Relaxed structures from a DFT study of one Sb atom on free-standing pristine monolayer h-BN

They can include metastable forms and reference structures, such as a clean host or a free molecule. Learned potentials proposed many of the starting structures, and made any amorphous part.

A slab (B36N36Sb, net moment 1 μB), relaxed in r2SCAN+rVV10:
73
Lattice="14.9964 0 0 -7.4982 12.9873 0 0 0 14" pbc="T T F"
N 13.744 0.721 5.243
N 1.248 0.72 5.275
N 3.747 0.721 5.309
N 6.246 0.721 5.321
N 8.746 0.721 5.309
N 11.245 0.721 5.275
B -0.001 1.443 5.263
B 2.498 1.442 5.295
B 4.997 1.442 5.317
B 7.496 1.442 5.318
B 9.995 1.442 5.297
B 12.493 1.443 5.263
N -0.002 2.885 5.274
N 2.497 2.885 5.3
N 4.997 2.885 5.319
N 7.496 2.885 5.32
N 9.995 2.885 5.304
N 12.495 2.885 5.277
B -1.252 3.607 5.285
B 1.248 3.607 5.295
B 3.747 3.607 5.314
B 6.246 3.607 5.323
B 8.745 3.607 5.318
B 11.245 3.607 5.299
N -1.252 5.05 5.305
N 1.248 5.05 5.31
N 3.747 5.05 5.321
N 6.246 5.05 5.327
N 8.746 5.05 5.326
N 11.245 5.05 5.315
B -2.502 5.771 5.317
B -0.002 5.771 5.314
B 2.497 5.771 5.319
B 4.996 5.771 5.326
B 7.496 5.771 5.328
B 9.995 5.771 5.325
N -2.502 7.214 5.328
N -0.002 7.214 5.325
N 2.497 7.214 5.325
N 4.997 7.214 5.326
N 7.496 7.214 5.329
N 9.995 7.214 5.331
B -3.752 7.936 5.331
B -1.252 7.936 5.328
B 1.248 7.936 5.326
B 3.747 7.936 5.323
B 6.246 7.935 5.324
B 8.746 7.936 5.328
N -3.751 9.379 5.329
N -1.252 9.379 5.33
N 1.248 9.379 5.325
N 3.747 9.379 5.315
N 6.246 9.379 5.312
N 8.746 9.379 5.321
B -5.001 10.1 5.32
B -2.502 10.1 5.329
B -0.002 10.1 5.326
B 2.497 10.1 5.315
B 4.996 10.1 5.302
B 7.496 10.1 5.306
N -5.001 11.543 5.308
N -2.502 11.543 5.325
N -0.002 11.543 5.323
N 2.497 11.543 5.304
N 4.996 11.543 5.279
N 7.496 11.543 5.283
B -6.25 12.265 5.289
B -3.752 12.265 5.314
B -1.252 12.265 5.323
B 1.248 12.265 5.312
B 3.747 12.265 5.285
B 6.246 12.263 5.266
Sb 13.853 0.794 8.757

A slab (B36N36Sb, net moment 1 μB), relaxed in r2SCAN+rVV10:
73
Lattice="14.9964 0 0 -7.4982 12.9873 0 0 0 14" pbc="T T F"
N 1.249 0.714 5.256
N 3.748 0.715 5.284
N 6.247 0.715 5.296
N 8.747 0.715 5.296
N 11.246 0.715 5.284
N 13.745 0.715 5.255
B -0.001 1.437 5.259
B 2.499 1.436 5.274
B 4.998 1.436 5.292
B 7.497 1.436 5.297
B 9.996 1.436 5.292
B 12.495 1.437 5.274
N -0.001 2.88 5.267
N 2.498 2.879 5.281
N 4.998 2.879 5.294
N 7.497 2.879 5.297
N 9.997 2.879 5.294
N 12.496 2.879 5.281
B -1.251 3.601 5.279
B 1.249 3.601 5.279
B 3.748 3.601 5.291
B 6.248 3.601 5.296
B 8.747 3.601 5.297
B 11.246 3.601 5.291
N -1.251 5.044 5.289
N 1.249 5.044 5.288
N 3.748 5.043 5.294
N 6.248 5.044 5.297
N 8.747 5.043 5.297
N 11.246 5.043 5.294
B -2.5 5.765 5.293
B -0.001 5.765 5.291
B 2.499 5.765 5.293
B 4.998 5.765 5.296
B 7.497 5.765 5.297
B 9.997 5.765 5.296
N -2.5 7.208 5.296
N -0.001 7.208 5.295
N 2.498 7.208 5.296
N 4.998 7.208 5.295
N 7.497 7.208 5.294
N 9.997 7.208 5.295
B -3.75 7.93 5.295
B -1.251 7.93 5.296
B 1.249 7.93 5.296
B 3.748 7.93 5.295
B 6.248 7.929 5.292
B 8.747 7.929 5.293
N -3.75 9.373 5.293
N -1.251 9.373 5.297
N 1.249 9.373 5.296
N 3.748 9.373 5.293
N 6.248 9.373 5.286
N 8.747 9.373 5.286
B -5 10.094 5.286
B -2.5 10.094 5.294
B -0.001 10.094 5.297
B 2.499 10.094 5.294
B 4.998 10.094 5.286
B 7.497 10.094 5.279
N -5 11.537 5.278
N -2.501 11.537 5.292
N -0.001 11.537 5.297
N 2.499 11.537 5.292
N 4.998 11.537 5.277
N 7.497 11.537 5.262
B -6.249 12.258 5.265
B -3.75 12.259 5.285
B -1.251 12.259 5.295
B 1.249 12.259 5.295
B 3.748 12.259 5.285
B 6.247 12.258 5.265
Sb -0.025 0.515 8.745

A slab (B36N36Sb, net moment 1 μB), relaxed in r2SCAN+rVV10:
73
Lattice="14.9964 0 0 -7.4982 12.9873 0 0 0 14" pbc="T T F"
N 1.249 0.719 5.209
N 3.748 0.719 5.241
N 11.246 0.719 5.24
N 13.746 0.719 5.209
B -0.001 1.44 5.205
B 2.499 1.441 5.226
B 4.998 1.441 5.249
B 9.997 1.441 5.249
B 12.496 1.441 5.225
N -0.001 2.884 5.203
N 2.498 2.884 5.23
N 9.997 2.884 5.249
N 12.496 2.884 5.229
B -1.251 3.606 5.221
B 1.249 3.606 5.222
B 3.748 3.605 5.244
B 11.246 3.605 5.243
N -1.251 5.048 5.236
N 1.249 5.048 5.237
N 3.748 5.048 5.25
N 11.246 5.048 5.248
B -2.5 5.77 5.246
B -0.001 5.77 5.241
B 2.499 5.77 5.248
B -5 10.099 5.25
B 7.497 10.099 5.246
N -5 11.542 5.241
N 4.998 11.542 5.241
N 7.497 11.542 5.233
B -6.249 12.263 5.228
B -3.75 12.263 5.245
B 3.748 12.263 5.245
B 6.247 12.263 5.227
N 6.248 0.719 5.255
N 8.747 0.719 5.255
B 7.497 1.441 5.256
N 4.998 2.884 5.25
N 7.497 2.884 5.257
B 6.248 3.605 5.255
B 8.747 3.605 5.255
N 6.248 5.048 5.257
N 8.747 5.048 5.256
B 4.998 5.77 5.255
B 7.497 5.77 5.258
B 9.997 5.77 5.254
N -2.5 7.213 5.253
N -0.001 7.213 5.251
N 2.498 7.213 5.254
N 4.998 7.213 5.257
N 7.497 7.213 5.257
N 9.997 7.213 5.256
B -3.75 7.934 5.255
B -1.251 7.934 5.254
B 1.249 7.934 5.255
B 3.748 7.934 5.256
B 6.248 7.934 5.256
B 8.747 7.934 5.256
N -3.75 9.377 5.255
N -1.251 9.377 5.258
N 1.249 9.377 5.258
N 3.748 9.377 5.256
N 6.248 9.377 5.252
N 8.747 9.377 5.251
B -2.5 10.099 5.256
B -0.001 10.099 5.258
B 2.498 10.099 5.256
B 4.998 10.099 5.25
N -2.501 11.542 5.254
N -0.001 11.542 5.259
N 2.499 11.542 5.254
B -1.251 12.263 5.256
B 1.249 12.263 5.256
Sb -0.023 1.624 8.797

A slab (B36N36Sb, net moment 1 μB), relaxed in r2SCAN+rVV10:
73
Lattice="14.9964 0 0 -7.4982 12.9873 0 0 0 14" pbc="T T F"
N 1.242 0.725 5.254
N 3.742 0.725 5.284
N 6.241 0.725 5.308
N 8.74 0.725 5.314
N 11.24 0.725 5.306
N 13.739 0.725 5.279
B -0.009 1.448 5.271
B 2.494 1.448 5.273
B 4.992 1.447 5.299
B 7.491 1.447 5.313
B 9.99 1.447 5.312
B 12.489 1.447 5.296
N -0.008 2.89 5.281
N 2.492 2.89 5.285
N 4.991 2.89 5.304
N 7.491 2.89 5.314
N 9.99 2.89 5.313
N 12.489 2.89 5.301
B -1.258 3.612 5.297
B 1.242 3.612 5.289
B 3.742 3.612 5.3
B 6.241 3.611 5.312
B 8.74 3.611 5.316
B 11.24 3.611 5.31
N -1.257 5.054 5.307
N 1.242 5.054 5.303
N 3.742 5.054 5.309
N 6.241 5.054 5.315
N 8.74 5.054 5.317
N 11.24 5.054 5.313
B -2.507 5.776 5.312
B -0.008 5.776 5.308
B 2.492 5.776 5.309
B 4.991 5.776 5.314
B 7.491 5.776 5.317
B 9.99 5.776 5.316
N -2.507 7.219 5.315
N -0.008 7.219 5.314
N 2.492 7.219 5.315
N 4.991 7.219 5.316
N 7.491 7.219 5.315
N 9.99 7.219 5.315
B -3.757 7.94 5.313
B -1.257 7.94 5.315
B 1.242 7.94 5.316
B 3.742 7.94 5.316
B 6.241 7.94 5.314
B 8.74 7.94 5.312
N -3.757 9.383 5.308
N -1.257 9.383 5.315
N 1.242 9.383 5.317
N 3.742 9.383 5.315
N 6.241 9.383 5.309
N 8.74 9.383 5.304
B -5.006 10.104 5.3
B -2.507 10.105 5.309
B -0.008 10.105 5.316
B 2.492 10.105 5.316
B 4.991 10.105 5.309
B 7.491 10.104 5.3
N -5.006 11.548 5.284
N -2.507 11.548 5.304
N -0.008 11.548 5.314
N 2.492 11.548 5.314
N 4.991 11.548 5.303
N 7.491 11.548 5.285
B -6.256 12.268 5.273
B -3.756 12.269 5.291
B -1.257 12.27 5.309
B 1.242 12.27 5.315
B 3.741 12.27 5.308
B 6.241 12.27 5.289
Sb 1.077 0.818 8.746

A slab (B36N36Sb, net moment 1 μB), relaxed in r2SCAN+rVV10:
73
Lattice="14.9964 0 0 -7.4982 12.9873 0 0 0 14" pbc="T T F"
Sb -1.11 2.066 5.512
N 6.719 12.898 5.962
B 0.414 0.603 6.136
B 6.373 12.015 7.038
N 1.421 0.503 7.098
B 12.31 1.756 7.183
N -0.183 3.122 7.165
N 11.242 0.814 7.434
B 2.514 1.407 7.433
N 2.425 2.872 7.42
B 1.149 3.644 7.417
N 5.033 11.547 7.407
B 3.791 12.321 7.461
B 3.683 3.604 7.676
N 7.55 11.468 7.706
N 2.535 11.6 7.703
B -6.177 12.158 7.68
N 3.739 0.729 7.826
B 9.99 1.492 7.812
N 4.952 2.901 7.814
B -1.311 3.743 7.782
N 1.209 5.068 7.791
N 3.708 5.052 7.786
B 2.464 5.786 7.838
N 3.75 9.41 7.839
B 2.511 10.149 7.826
B 5.004 10.126 7.755
B 1.27 12.302 7.847
N 8.749 0.758 7.88
B 4.982 1.46 7.882
N 12.424 3.007 7.862
B 4.959 5.777 7.939
N 2.483 7.236 7.928
B 3.734 7.96 7.918
N 6.24 0.747 7.977
B 7.488 1.471 7.967
N 7.463 2.912 8.03
B 6.203 3.625 7.965
N 6.213 5.065 8.036
N 4.974 7.224 7.982
B 1.247 7.975 8.019
N 1.261 9.424 7.979
N 6.237 9.389 7.985
N 0.019 11.58 7.999
B -3.741 12.279 8.048
B -1.24 12.293 8.05
N 9.965 2.92 8.073
B -0.012 5.81 8.055
B 6.222 7.948 8.09
B 0.01 10.137 8.076
B 7.506 10.08 8.056
N -4.976 11.532 8.138
B 8.71 3.633 8.15
B 11.194 3.671 8.18
N -1.27 5.112 8.211
B 7.46 5.787 8.212
N 0.001 7.253 8.157
N -2.489 11.571 8.168
N 8.713 5.071 8.302
N 7.468 7.23 8.263
B -1.246 7.97 8.305
N -1.238 9.416 8.258
N 8.739 9.387 8.341
B -4.997 10.105 8.337
B -2.493 10.13 8.302
N 11.218 5.089 8.427
B -2.516 5.812 8.4
B 9.964 5.799 8.428
B 8.724 7.948 8.386
N -3.743 9.403 8.434
N 9.977 7.239 8.488
N -2.501 7.252 8.454
B -3.757 7.962 8.482

A slab (B36N36Sb, net moment 1 μB), relaxed in r2SCAN+rVV10:
73
Lattice="14.9964 0 0 -7.4982 12.9873 0 0 0 14" pbc="T T F"
Sb -0.01 2.781 5.64
N -0.002 2.889 8.014
B -0.001 1.411 8.113
N 2.499 2.888 8.241
N 12.495 2.888 8.241
B -1.274 3.628 8.166
B 1.271 3.628 8.167
N 1.253 0.718 8.269
N 3.747 0.724 8.318
N 6.247 0.724 8.343
N 8.747 0.724 8.343
N 11.246 0.724 8.318
N 13.741 0.718 8.266
B 2.498 1.439 8.27
B 4.997 1.444 8.326
B 7.497 1.445 8.341
B 9.996 1.445 8.326
B 12.495 1.44 8.269
N 4.997 2.888 8.32
N 7.497 2.888 8.338
N 9.996 2.888 8.321
B 3.751 3.611 8.292
B 6.248 3.61 8.331
B 8.746 3.61 8.332
B 11.242 3.611 8.292
N -1.252 5.056 8.288
N 1.249 5.055 8.285
N 3.748 5.053 8.31
N 6.247 5.052 8.335
N 8.746 5.052 8.335
N 11.246 5.053 8.312
B -2.504 5.777 8.319
B -0.002 5.778 8.296
B 2.501 5.777 8.316
B 4.998 5.775 8.331
B 7.497 5.774 8.339
B 9.995 5.775 8.332
N -2.501 7.217 8.349
N -0.002 7.217 8.337
N 2.498 7.217 8.346
N 4.997 7.217 8.346
N 7.497 7.217 8.346
N 9.996 7.217 8.348
B -1.252 7.939 8.348
B 1.249 7.939 8.347
B 6.247 7.939 8.347
B 8.746 7.939 8.348
N 6.247 9.381 8.347
N 8.747 9.381 8.348
B 4.997 10.102 8.349
B 7.497 10.103 8.336
N -4.999 11.544 8.342
N 4.996 11.544 8.341
N 7.497 11.544 8.314
B -6.249 12.264 8.311
B -3.751 12.266 8.338
B 3.748 12.266 8.337
B 6.246 12.264 8.309
B -3.751 7.939 8.352
B 3.748 7.939 8.351
N -3.75 9.381 8.359
N -1.251 9.381 8.36
N 1.248 9.381 8.36
N 3.747 9.381 8.357
B -5 10.102 8.351
B -2.501 10.103 8.359
B -0.002 10.103 8.359
B 2.498 10.103 8.357
N -2.501 11.546 8.354
N -0.002 11.546 8.358
N 2.498 11.546 8.353
B -1.251 12.267 8.351
B 1.248 12.267 8.351

A slab (B36N36Sb, net moment 1 μB), relaxed in r2SCAN+rVV10:
73
Lattice="14.9964 0 0 -7.4982 12.9873 0 0 0 14" pbc="T T F"
Sb 1.083 0.801 5.254
N 1.247 0.722 8.746
N 3.746 0.723 8.718
N 6.246 0.723 8.695
N 8.745 0.722 8.688
N 11.244 0.723 8.694
N 13.744 0.723 8.719
B -0.005 1.445 8.729
B 2.498 1.445 8.728
B 4.996 1.444 8.703
B 7.495 1.444 8.69
B 9.995 1.444 8.689
B 12.494 1.444 8.703
N -0.003 2.887 8.72
N 2.497 2.887 8.717
N 4.996 2.887 8.699
N 7.495 2.887 8.689
N 9.995 2.887 8.689
N 12.494 2.887 8.7
B -1.253 3.609 8.704
B 1.247 3.609 8.712
B 3.747 3.609 8.702
B 6.246 3.609 8.691
B 8.745 3.608 8.687
B 11.244 3.609 8.691
N -1.253 5.051 8.696
N 1.247 5.051 8.699
N 3.746 5.051 8.694
N 6.246 5.051 8.688
N 8.745 5.051 8.686
N 11.244 5.051 8.689
B -2.502 5.773 8.69
B -0.003 5.773 8.694
B 2.497 5.773 8.693
B 4.996 5.773 8.689
B 7.495 5.773 8.687
B 9.995 5.773 8.687
N -2.502 7.216 8.689
N -0.003 7.216 8.689
N 2.497 7.216 8.688
N 4.996 7.216 8.687
N 7.495 7.216 8.688
N 9.995 7.216 8.689
B -3.752 7.937 8.69
B -1.253 7.937 8.689
B 1.247 7.938 8.688
B 3.746 7.938 8.687
B 6.246 7.937 8.688
B 8.745 7.937 8.69
N -3.752 9.38 8.695
N -1.253 9.381 8.689
N 1.247 9.381 8.686
N 3.746 9.381 8.687
N 6.246 9.381 8.692
N 8.745 9.381 8.698
B -5.002 10.102 8.702
B -2.502 10.102 8.694
B -0.003 10.102 8.688
B 2.497 10.102 8.687
B 4.996 10.102 8.692
B 7.495 10.102 8.701
N -5.002 11.545 8.717
N -2.502 11.545 8.699
N -0.003 11.545 8.689
N 2.497 11.545 8.688
N 4.996 11.545 8.697
N 7.495 11.545 8.715
B -6.251 12.265 8.727
B -3.752 12.266 8.711
B -1.253 12.267 8.694
B 1.247 12.267 8.688
B 3.746 12.267 8.693
B 6.245 12.267 8.71
